Relaxed structures from a DFT study of an O vacancy near the interface of monoclinic HfO2(001) on amorphous SiO2

They can include metastable forms and reference structures, such as a clean host or a free molecule. Learned potentials proposed many of the starting structures, and made any amorphous part.

A reaction's end (H2Hf50O177Si39, charge +2), relaxed in r2SCAN:
268
Lattice="11.4649 0 0 0.1224 11.5557 0 0 0 26.6217" pbc="T T T"
O 0.529 4.08 0.04
O 10.478 1.838 0.093
O 2.879 8.641 0.08
O 7.931 8.845 0.111
O 3.434 11.317 0.089
O 1.177 6.732 0.204
O 6.118 4.157 0.3
O 2.771 2.291 0.509
O 9.64 5.29 0.54
O 0.585 9.307 0.497
O 7.44 0.251 0.623
O 5.468 7.002 0.741
Hf 5.668 11.398 0.653
Hf 3.555 6.777 0.909
Hf 9.991 9.017 0.956
Hf 0.769 2.235 1.202
Hf 7.736 4.496 1.22
Hf 9.114 0.789 1.383
Hf 4.697 3.186 1.369
Hf 2.392 10.094 1.534
Hf 0.125 5.583 1.565
Hf 6.817 7.996 1.663
O 1.178 0.312 1.779
O 8.285 2.691 1.805
O 3.591 4.905 1.754
O 5.829 9.725 1.883
O 10.627 7.358 2.007
O 5.457 1.454 2.372
O 10.117 10.694 2.399
O 0.898 3.773 2.535
O 7.74 6.165 2.461
O 3.273 8.35 2.566
O 10.801 1.751 2.735
O 8.604 8.672 2.722
O 6.281 4.03 2.821
O 1.645 6.271 2.842
O 3.833 10.964 2.786
O 3.513 2.845 3.228
O 10.318 5.116 3.237
O 8.13 0.56 3.285
O 1.226 9.729 3.268
O 5.874 7.575 3.493
Hf 0.319 11.552 3.635
Hf 7.122 2.291 3.663
Hf 2.604 4.617 3.68
Hf 9.486 6.966 3.69
Hf 4.817 9.343 3.73
Hf 3.958 1.051 4.015
Hf 10.843 3.352 4.133
Hf 1.759 7.933 4.113
Hf 8.655 10.303 4.076
Hf 6.305 5.687 4.151
O 1.921 0.77 4.43
O 8.836 3.042 4.505
O 4.307 5.385 4.486
O 6.639 10.033 4.451
O 11.216 7.551 4.577
O 5.847 1.302 5.045
O 1.289 3.629 5.102
O 8.203 5.918 5.119
O 10.53 10.542 5.051
O 3.634 8.234 5.169
O 11.128 1.463 5.335
O 6.571 3.766 5.391
O 2.048 6.073 5.433
O 8.932 8.376 5.377
O 4.35 10.709 5.354
O 3.579 2.051 5.913
O 1.352 8.99 5.929
O 8.263 11.294 5.934
O 10.482 4.379 5.972
O 5.947 6.583 6.061
Hf 1.576 1.738 6.266
Hf 8.461 4.051 6.326
Hf 10.838 8.621 6.322
Hf 6.265 10.962 6.269
Hf 3.923 6.355 6.357
Hf 9.886 0.417 6.689
Hf 5.304 2.732 6.706
Hf 3.097 9.646 6.736
Hf 0.75 5.069 6.763
Hf 7.699 7.329 6.765
O 8.946 2.231 7.133
O 6.697 9.11 7.09
O 2.16 11.458 7.098
O 4.345 4.519 7.16
O 11.311 6.867 7.255
O 6.189 1.043 7.673
O 1.63 3.371 7.723
O 10.872 10.279 7.655
O 8.571 5.65 7.782
O 3.996 7.951 7.786
O 0.086 1.295 7.935
O 4.767 10.517 7.935
O 6.995 3.624 7.997
O 9.335 8.193 8.04
O 2.436 5.936 8.06
O 8.825 0.087 8.537
O 1.993 9.277 8.544
O 4.232 2.389 8.584
O 11.143 4.732 8.643
O 6.65 7.018 8.699
Hf 7.876 1.864 8.884
Hf 3.309 4.2 8.942
Hf 5.684 8.798 8.893
Hf 1.056 11.095 8.86
Hf 10.218 6.527 9.066
Hf 4.68 0.553 9.287
Hf 0.083 2.899 9.326
Hf 9.381 9.83 9.334
Hf 7.097 5.187 9.421
Hf 2.479 7.527 9.427
O 7.392 9.554 9.697
O 2.675 0.141 9.809
O 9.595 2.469 9.853
O 5.084 4.853 9.862
O 0.539 7.136 9.95
O 11.261 10.099 10.22
O 6.546 0.811 10.265
O 1.996 3.097 10.305
O 8.95 5.37 10.412
O 4.419 7.707 10.438
O 0.384 1.004 10.499
O 7.294 3.267 10.547
O 5.122 10.179 10.498
O 2.817 5.539 10.647
O 9.677 7.912 10.756
O 8.965 10.921 11.147
O 4.263 1.49 11.155
O 2.175 8.947 11.23
O 11.247 3.829 11.275
Hf 2.219 1.385 11.385
Hf 9.191 3.636 11.589
O 6.701 6.057 11.553
Hf 7.047 10.442 11.568
Hf 4.722 5.775 11.66
Hf 0.1 8.233 11.745
Hf 6.13 2.147 11.818
Hf 10.737 11.493 11.824
Hf 3.99 9.176 11.854
Hf 1.511 4.605 12.069
O 7.379 8.709 12.328
Hf 8.389 7.021 12.379
H 3.479 11.262 12.43
O 4.993 3.794 12.509
O 1.511 6.868 12.569
H 2.771 11.012 12.576
O 11.006 9.82 12.737
O 9.683 1.575 12.835
O 7.204 0.614 12.898
O 2.516 2.875 12.851
O 0.94 0.516 12.999
O 7.64 3.004 13.033
O 4.096 7.556 13.04
O 5.331 10.541 13.015
O 9.326 4.942 13.1
O 10.497 7.061 13.16
O 3.253 5.301 13.315
O 4.772 1.568 13.638
Si 3.965 3.067 13.585
Si 2.734 6.808 13.631
Si 8.277 1.642 13.662
O 0.449 4.799 13.681
Si 10.55 5.591 13.971
O 1.7 9.814 14.207
Si 5.073 0.031 14.269
O 8.133 6.99 14.355
Si 0.917 11.277 14.423
O 10.861 11.084 14.972
O 3.829 3.451 15.097
O 2.335 7.398 15.078
O 3.941 11.011 15.057
O 8.221 1.636 15.279
O 6.188 0.183 15.396
Si 1.645 8.803 15.518
O 8.981 9.212 15.494
O 10.377 5.404 15.563
O 1.583 0.439 15.653
Si 8.275 7.749 15.764
O 11.543 8.691 15.857
Si 10.385 9.848 15.952
Si 6.907 1.359 16.251
Si 2.936 11.142 16.312
O 5.997 2.707 16.375
O 6.808 7.902 16.389
Si 4.616 3.571 16.501
O 4.803 5.156 16.717
O 2.443 9.625 16.672
O 9.116 7.03 16.974
Si 10.289 5.923 17.1
O 10.307 10.416 17.44
O 3.475 0.353 17.542
O 0.226 6.605 17.538
O 3.582 2.995 17.581
O 4.608 7.702 17.617
O 7.201 0.785 17.722
Si 6.111 8.323 17.774
Si 4.249 6.138 17.899
O 6.317 9.914 17.864
O 2.671 5.979 18.1
O 10.025 4.778 18.25
Si 3.123 1.695 18.409
O 1.544 1.681 18.697
Si 7.052 11.068 18.731
Si 1.264 6.392 18.761
Si 10.114 10.603 19.032
O 5.052 5.636 19.205
O 6.691 7.692 19.162
O 8.512 10.661 19.321
O 10.764 0.393 19.459
O 1.428 7.748 19.605
O 4.027 1.7 19.721
Si 10.746 4.423 19.701
O 0.689 5.226 19.718
O 10.814 9.375 19.825
Si 0.415 1.487 19.856
O 11.063 2.867 19.947
O 5.989 11.35 19.909
Si 6.189 6.423 20.038
O 7.439 5.464 20.331
O 1.851 10.167 20.448
Si 0.781 8.939 20.463
Si 4.864 0.761 20.728
O 9.844 4.871 20.97
O 1.213 1.035 21.215
O 5.893 1.691 21.539
O 5.478 6.806 21.454
Si 8.366 5.016 21.578
Si 2.218 11.262 21.603
O 3.829 11.549 21.598
O 5.247 4.176 21.96
O 0.561 8.502 22.014
O 7.78 3.596 22.165
Si 6.28 2.998 22.381
Si 5.042 5.681 22.535
O 8.315 6.184 22.727
O 1.711 10.621 23.029
O 3.545 5.802 23.071
Si 0.747 9.332 23.39
O 5.992 5.811 23.842
O 6.069 2.491 23.918
O 10.773 9.793 23.949
Si 7.381 6.582 24.006
O 10.121 0.689 24.317
O 1.691 4.698 24.345
O 7.102 8.147 24.267
O 11.235 2.976 24.401
Si 3.211 5.168 24.53
O 8.272 10.401 24.492
O 3.529 1.418 24.58
O 1.334 8.392 24.575
O 10.682 5.486 24.756
Si 9.802 10.753 24.788
Si 4.802 2.427 24.892
O 4.114 3.877 24.938
Si 0.321 4.354 25.047
Si 11.081 1.605 25.189
O 8.111 6.005 25.348
Si 7.266 9.403 25.284
O 1.114 1.067 25.675
O 3.453 6.223 25.678
O 5.931 10.189 25.709
Si 9.666 6.198 25.781
Si 2.751 1.087 25.965
O 10.124 7.708 26.01
Si 1.38 8.212 26.172
O 5.203 1.819 26.37
O 9.964 10.763 26.415

A reaction's end (H2Hf50O177Si39, charge +2), relaxed in r2SCAN:
268
Lattice="11.4649 0 0 0.1224 11.5557 0 0 0 26.6217" pbc="T T T"
O 0.528 4.083 0.039
O 10.475 1.843 0.089
O 2.878 8.645 0.082
O 7.93 8.85 0.111
O 3.432 11.32 0.091
O 1.177 6.736 0.207
O 6.113 4.162 0.3
O 2.767 2.293 0.508
O 9.641 5.293 0.545
O 0.583 9.31 0.497
O 7.438 0.259 0.614
Hf 5.667 11.402 0.648
O 5.468 7.008 0.735
Hf 3.556 6.781 0.907
Hf 9.989 9.02 0.952
Hf 0.765 2.24 1.2
Hf 7.732 4.502 1.218
Hf 9.112 0.795 1.377
Hf 4.692 3.19 1.367
Hf 2.389 10.097 1.534
Hf 0.123 5.588 1.566
Hf 6.813 8.002 1.662
O 1.172 0.314 1.774
O 8.281 2.697 1.803
O 3.589 4.912 1.757
O 5.828 9.732 1.885
O 10.624 7.362 2.006
O 5.454 1.458 2.37
O 10.113 10.699 2.393
O 0.896 3.777 2.537
O 7.736 6.172 2.46
O 3.269 8.352 2.568
O 10.797 1.757 2.731
O 8.6 8.675 2.719
O 6.279 4.036 2.822
O 1.64 6.274 2.848
O 3.828 10.966 2.79
O 3.512 2.852 3.225
O 10.312 5.12 3.237
O 8.122 0.562 3.277
O 1.225 9.733 3.272
O 5.865 7.577 3.489
Hf 0.194 0.002 3.629
Hf 7.122 2.297 3.66
Hf 2.604 4.623 3.682
Hf 9.477 6.968 3.686
Hf 4.811 9.345 3.731
Hf 3.96 1.058 4.01
Hf 10.841 3.36 4.132
Hf 1.758 7.935 4.117
Hf 8.651 10.306 4.065
Hf 6.298 5.694 4.155
O 1.921 0.784 4.418
O 8.836 3.042 4.507
O 4.303 5.388 4.495
O 6.634 10.025 4.457
O 11.211 7.555 4.573
O 5.848 1.309 5.043
O 10.519 10.549 5.037
O 1.289 3.635 5.105
O 8.198 5.923 5.12
O 3.629 8.242 5.174
O 11.128 1.468 5.327
O 6.574 3.777 5.391
O 2.045 6.079 5.439
O 8.924 8.379 5.376
O 4.349 10.716 5.36
O 3.582 2.058 5.905
O 1.345 8.988 5.938
O 8.252 11.308 5.917
O 10.484 4.385 5.972
O 5.94 6.594 6.065
Hf 1.579 1.75 6.253
Hf 8.462 4.067 6.326
Hf 10.829 8.606 6.313
Hf 6.263 10.954 6.269
Hf 3.915 6.354 6.371
Hf 9.864 0.433 6.659
Hf 5.309 2.743 6.7
Hf 3.09 9.658 6.735
Hf 0.756 5.066 6.776
Hf 7.687 7.34 6.774
O 8.958 2.244 7.132
O 6.696 9.12 7.113
O 2.13 11.468 7.078
O 4.352 4.519 7.162
O 11.303 6.86 7.25
O 10.859 10.289 7.62
O 6.223 1.049 7.672
O 1.644 3.361 7.731
O 8.569 5.661 7.782
O 3.983 7.966 7.793
O 0.059 1.314 7.932
O 7.009 3.627 8.002
O 9.336 8.199 8.042
O 4.772 10.533 7.95
O 2.444 5.93 8.065
O 8.825 0.081 8.523
O 4.24 2.377 8.561
O 2.003 9.322 8.552
O 11.16 4.719 8.654
O 6.648 7.027 8.707
Hf 0.932 11.099 8.781
Hf 7.933 1.885 8.896
Hf 5.658 8.791 8.931
Hf 3.314 4.194 8.963
Hf 10.223 6.522 9.071
Hf 4.811 0.593 9.261
Hf 9.335 9.823 9.349
Hf 0.153 2.898 9.363
Hf 7.105 5.194 9.43
Hf 2.491 7.543 9.451
O 2.726 0.02 9.742
O 7.36 9.554 9.737
O 9.65 2.416 9.892
O 5.092 4.869 9.865
O 0.537 7.142 9.936
H 2.987 10.632 9.93
O 11.22 10.115 10.182
O 6.605 0.827 10.265
O 2.049 3.061 10.325
O 8.968 5.358 10.405
O 0.512 0.953 10.504
O 7.327 3.276 10.545
O 4.406 7.732 10.456
O 5.09 10.199 10.529
O 2.814 5.551 10.633
O 9.678 7.907 10.754
O 4.294 1.509 11.093
O 2.15 8.949 11.165
O 8.963 10.926 11.161
O 11.272 3.833 11.273
O 6.714 6.085 11.546
Hf 2.294 1.259 11.554
Hf 9.214 3.631 11.597
Hf 4.722 5.858 11.638
Hf 7.049 10.443 11.618
Hf 0.109 8.234 11.732
Hf 6.139 2.172 11.818
Hf 10.752 11.515 11.806
Hf 3.913 9.346 11.962
Hf 1.547 4.583 12.051
H 3.095 11.109 12.217
Hf 8.406 7.021 12.402
O 7.452 8.734 12.377
O 5.007 3.82 12.488
O 1.512 6.877 12.546
O 11.034 9.845 12.703
O 9.686 1.59 12.829
O 7.209 0.638 12.897
O 2.537 2.865 12.869
O 7.649 3.025 13.038
O 0.901 0.554 13.051
O 9.366 4.939 13.099
O 4.05 7.638 13.053
O 5.374 10.54 13.063
O 10.509 7.073 13.174
O 3.282 5.333 13.285
O 4.77 1.59 13.612
Si 3.995 3.107 13.578
Si 2.725 6.829 13.62
Si 8.283 1.657 13.664
O 0.488 4.806 13.668
Si 10.589 5.593 13.97
O 1.69 9.78 14.21
Si 5.047 0.059 14.271
O 8.127 6.955 14.371
Si 0.905 11.242 14.429
O 10.84 11.045 14.963
O 3.875 3.496 15.088
O 2.299 7.361 15.083
O 3.912 11.043 15.053
O 8.225 1.641 15.28
O 6.157 0.226 15.402
Si 1.637 8.778 15.527
O 8.975 9.177 15.514
O 10.416 5.402 15.561
O 1.54 0.389 15.689
Si 8.268 7.716 15.779
O 11.54 8.679 15.889
Si 10.374 9.828 15.965
Si 6.911 1.375 16.256
Si 2.921 11.121 16.323
O 6.02 2.733 16.397
O 6.802 7.876 16.406
Si 4.631 3.584 16.51
O 2.466 9.588 16.669
O 4.813 5.163 16.755
O 9.107 6.987 16.983
Si 10.3 5.903 17.104
O 10.291 10.415 17.445
O 3.456 0.329 17.558
O 3.577 2.973 17.552
O 0.224 6.6 17.556
O 4.606 7.71 17.642
O 7.211 0.786 17.721
Si 6.112 8.323 17.787
Si 4.248 6.147 17.927
O 6.332 9.914 17.858
O 2.67 5.975 18.118
O 10.039 4.753 18.249
Si 3.118 1.688 18.402
O 1.541 1.69 18.702
Si 7.057 11.071 18.73
Si 1.263 6.388 18.777
Si 10.111 10.604 19.038
O 5.043 5.652 19.24
O 6.693 7.703 19.18
O 8.511 10.668 19.335
O 10.767 0.39 19.464
O 1.427 7.745 19.618
O 4.027 1.706 19.713
Si 10.749 4.415 19.71
O 0.691 5.22 19.734
O 10.812 9.375 19.829
Si 0.417 1.485 19.861
O 5.986 11.354 19.901
O 11.063 2.861 19.969
Si 6.192 6.436 20.057
O 7.44 5.47 20.34
Si 0.779 8.939 20.468
O 1.851 10.165 20.452
Si 4.863 0.765 20.719
O 9.843 4.871 20.973
O 1.216 1.033 21.22
O 5.89 1.695 21.533
O 5.494 6.82 21.48
Si 8.367 5.015 21.584
Si 2.222 11.261 21.604
O 3.832 11.551 21.594
O 5.249 4.183 21.963
O 0.558 8.504 22.019
O 7.78 3.594 22.167
Si 6.278 2.999 22.378
Si 5.046 5.685 22.545
O 8.316 6.176 22.741
O 1.718 10.62 23.032
O 3.546 5.807 23.073
Si 0.75 9.335 23.392
O 6.064 2.491 23.915
O 5.99 5.804 23.858
Si 7.378 6.578 24.016
O 10.777 9.799 23.953
O 10.116 0.694 24.315
O 1.686 4.706 24.343
O 7.101 8.143 24.27
O 11.236 2.979 24.398
Si 3.207 5.17 24.529
O 8.271 10.4 24.489
O 3.524 1.417 24.579
O 1.334 8.393 24.577
O 10.676 5.487 24.757
Si 9.8 10.757 24.786
Si 4.797 2.428 24.89
O 4.107 3.877 24.938
Si 0.318 4.357 25.046
Si 11.078 1.608 25.186
Si 7.265 9.403 25.283
O 8.107 6.006 25.362
O 1.111 1.068 25.674
O 3.45 6.223 25.68
O 5.93 10.189 25.708
Si 9.664 6.199 25.785
Si 2.747 1.088 25.964
O 10.123 7.71 26.009
Si 1.379 8.215 26.174
O 5.199 1.822 26.368
O 9.961 10.768 26.413

A reaction's end (H2Hf50O177Si39, charge +2), relaxed in r2SCAN:
268
Lattice="11.4649 0 0 0.1224 11.5557 0 0 0 26.6217" pbc="T T T"
O 0.528 4.083 0.041
O 10.478 1.84 0.094
O 2.878 8.643 0.081
O 7.931 8.847 0.112
O 3.434 11.319 0.089
O 1.175 6.735 0.202
O 6.119 4.159 0.3
O 2.771 2.293 0.51
O 9.64 5.295 0.541
O 0.584 9.31 0.497
O 7.44 0.253 0.624
O 5.464 7.003 0.748
Hf 5.668 11.4 0.655
Hf 3.55 6.778 0.913
Hf 9.99 9.019 0.956
Hf 0.769 2.238 1.203
Hf 7.737 4.499 1.221
Hf 9.115 0.792 1.385
Hf 4.699 3.188 1.37
Hf 2.392 10.097 1.534
Hf 0.126 5.587 1.565
Hf 6.816 7.998 1.665
O 1.178 0.315 1.779
O 8.285 2.694 1.806
O 3.59 4.905 1.754
O 5.83 9.728 1.885
O 10.629 7.362 2.008
O 5.458 1.456 2.373
O 10.118 10.697 2.4
O 0.899 3.777 2.536
O 7.74 6.168 2.462
O 3.274 8.354 2.567
O 10.802 1.754 2.736
O 8.604 8.675 2.723
O 6.281 4.033 2.821
O 1.651 6.276 2.837
O 3.833 10.968 2.786
O 3.514 2.848 3.229
O 10.319 5.12 3.238
O 8.131 0.564 3.287
O 1.226 9.732 3.268
O 5.877 7.58 3.497
Hf 0.197 0 3.636
Hf 7.123 2.294 3.663
Hf 2.606 4.62 3.68
Hf 9.486 6.969 3.69
Hf 4.818 9.347 3.731
Hf 3.958 1.053 4.016
Hf 10.843 3.355 4.133
Hf 1.76 7.936 4.113
Hf 8.655 10.306 4.077
Hf 6.306 5.691 4.152
O 1.922 0.773 4.431
O 8.837 3.046 4.505
O 4.307 5.389 4.486
O 6.639 10.038 4.451
O 11.218 7.554 4.578
O 5.848 1.306 5.046
O 1.29 3.632 5.103
O 8.204 5.921 5.12
O 10.53 10.545 5.052
O 3.634 8.237 5.17
O 11.129 1.466 5.336
O 6.572 3.77 5.392
O 2.049 6.076 5.432
O 8.933 8.379 5.377
O 4.351 10.712 5.355
O 3.58 2.054 5.914
O 1.353 8.993 5.929
O 8.264 11.296 5.936
O 10.483 4.382 5.973
O 5.947 6.584 6.063
Hf 1.576 1.742 6.267
Hf 8.461 4.054 6.326
Hf 10.839 8.624 6.322
Hf 6.266 10.966 6.269
Hf 3.923 6.358 6.357
Hf 9.886 0.421 6.689
Hf 5.304 2.736 6.707
Hf 3.097 9.649 6.737
Hf 0.751 5.073 6.763
Hf 7.699 7.332 6.765
O 8.947 2.234 7.134
O 6.697 9.113 7.09
O 2.16 11.461 7.099
O 4.345 4.522 7.16
O 11.312 6.87 7.256
O 6.189 1.046 7.674
O 1.63 3.375 7.723
O 10.873 10.282 7.656
O 8.572 5.654 7.783
O 3.997 7.954 7.787
O 0.086 1.298 7.936
O 4.768 10.521 7.936
O 6.996 3.628 7.997
O 9.336 8.197 8.04
O 2.437 5.939 8.06
O 8.827 0.092 8.538
O 1.994 9.281 8.545
O 4.233 2.393 8.584
O 11.144 4.736 8.644
O 6.652 7.022 8.7
Hf 7.877 1.868 8.885
Hf 3.31 4.204 8.942
Hf 5.686 8.801 8.893
Hf 1.057 11.098 8.86
Hf 10.218 6.531 9.066
Hf 4.681 0.557 9.288
Hf 0.084 2.902 9.326
Hf 9.383 9.834 9.335
Hf 7.098 5.19 9.422
Hf 2.481 7.531 9.427
O 7.393 9.559 9.697
O 2.676 0.145 9.809
O 9.595 2.473 9.854
O 5.085 4.857 9.862
O 0.54 7.14 9.95
O 11.262 10.102 10.221
O 6.547 0.815 10.266
O 1.997 3.101 10.305
O 8.95 5.375 10.414
O 4.421 7.709 10.439
O 0.385 1.008 10.5
O 7.295 3.271 10.548
O 5.123 10.183 10.499
O 2.818 5.543 10.648
O 9.678 7.916 10.756
O 8.966 10.925 11.149
O 4.264 1.494 11.154
O 2.176 8.95 11.23
O 11.248 3.833 11.276
Hf 2.22 1.389 11.385
Hf 9.191 3.64 11.59
O 6.702 6.06 11.554
Hf 7.048 10.446 11.568
Hf 4.723 5.778 11.661
Hf 0.102 8.236 11.745
Hf 6.131 2.151 11.818
Hf 10.738 11.497 11.825
Hf 3.992 9.179 11.855
Hf 1.512 4.608 12.07
O 7.379 8.712 12.328
Hf 8.391 7.025 12.378
H 3.482 11.266 12.427
O 4.995 3.799 12.51
O 1.512 6.871 12.57
H 2.773 11.015 12.568
O 11.008 9.823 12.737
O 9.683 1.578 12.836
O 7.204 0.618 12.898
O 2.517 2.879 12.851
O 0.941 0.52 13.001
O 7.64 3.008 13.033
O 4.096 7.559 13.042
O 5.331 10.543 13.016
O 9.326 4.946 13.101
O 10.498 7.065 13.16
O 3.253 5.303 13.316
O 4.775 1.573 13.636
Si 3.966 3.071 13.584
Si 2.734 6.811 13.632
Si 8.277 1.645 13.663
O 0.449 4.802 13.681
Si 10.55 5.595 13.972
O 1.7 9.818 14.208
Si 5.073 0.036 14.268
O 8.136 6.996 14.356
Si 0.917 11.281 14.424
O 10.859 11.089 14.97
O 3.829 3.45 15.097
O 2.333 7.401 15.078
O 3.936 11.024 15.053
O 8.218 1.639 15.28
O 6.187 0.183 15.397
Si 1.646 8.807 15.519
O 8.982 9.216 15.5
O 10.38 5.41 15.564
O 1.578 0.439 15.659
Si 8.276 7.753 15.765
O 11.545 8.7 15.863
Si 10.386 9.855 15.955
Si 6.905 1.359 16.252
Si 2.936 11.146 16.313
O 5.993 2.704 16.381
O 6.807 7.906 16.388
Si 4.613 3.57 16.503
O 4.801 5.155 16.719
O 2.45 9.626 16.671
O 9.114 7.031 16.976
Si 10.289 5.927 17.102
O 10.309 10.432 17.439
O 3.477 0.355 17.543
O 0.225 6.611 17.54
O 3.574 2.997 17.58
O 4.608 7.701 17.616
O 7.203 0.783 17.722
Si 6.109 8.324 17.775
Si 4.248 6.138 17.9
O 6.312 9.915 17.866
O 2.67 5.979 18.101
O 10.026 4.78 18.25
Si 3.121 1.696 18.41
O 1.543 1.673 18.7
Si 7.051 11.068 18.732
Si 1.264 6.396 18.763
Si 10.113 10.607 19.033
O 5.051 5.637 19.207
O 6.69 7.692 19.162
O 8.511 10.658 19.32
O 10.757 0.396 19.473
O 1.432 7.752 19.606
O 4.028 1.705 19.721
Si 10.746 4.427 19.702
O 0.688 5.231 19.72
O 10.815 9.375 19.818
Si 0.414 1.488 19.86
O 11.067 2.871 19.947
O 5.99 11.354 19.91
Si 6.188 6.424 20.039
O 7.438 5.465 20.331
O 1.849 10.173 20.448
Si 0.781 8.943 20.462
Si 4.864 0.765 20.728
O 9.843 4.872 20.97
O 1.213 1.04 21.22
O 5.892 1.693 21.541
O 5.477 6.809 21.455
Si 8.366 5.018 21.579
Si 2.217 11.266 21.604
O 3.829 11.552 21.598
O 5.246 4.179 21.961
O 0.559 8.507 22.013
O 7.78 3.599 22.166
Si 6.279 3.001 22.382
Si 5.042 5.684 22.537
O 8.315 6.187 22.727
O 1.712 10.623 23.03
O 3.545 5.805 23.073
Si 0.747 9.335 23.39
O 5.992 5.813 23.843
O 6.069 2.495 23.919
O 10.773 9.797 23.95
Si 7.381 6.585 24.007
O 10.12 0.692 24.318
O 1.69 4.702 24.347
O 7.101 8.149 24.268
O 11.235 2.98 24.402
Si 3.211 5.171 24.532
O 8.271 10.403 24.493
O 3.529 1.42 24.581
O 1.333 8.395 24.574
O 10.682 5.489 24.756
Si 9.802 10.757 24.789
Si 4.802 2.429 24.894
O 4.113 3.879 24.94
Si 0.32 4.357 25.049
Si 11.08 1.608 25.19
O 8.112 6.008 25.349
Si 7.265 9.405 25.286
O 1.114 1.07 25.675
O 3.453 6.225 25.681
O 5.931 10.191 25.71
Si 9.666 6.201 25.781
Si 2.751 1.089 25.965
O 10.124 7.712 26.01
Si 1.379 8.215 26.172
O 5.204 1.821 26.37
O 9.964 10.766 26.416
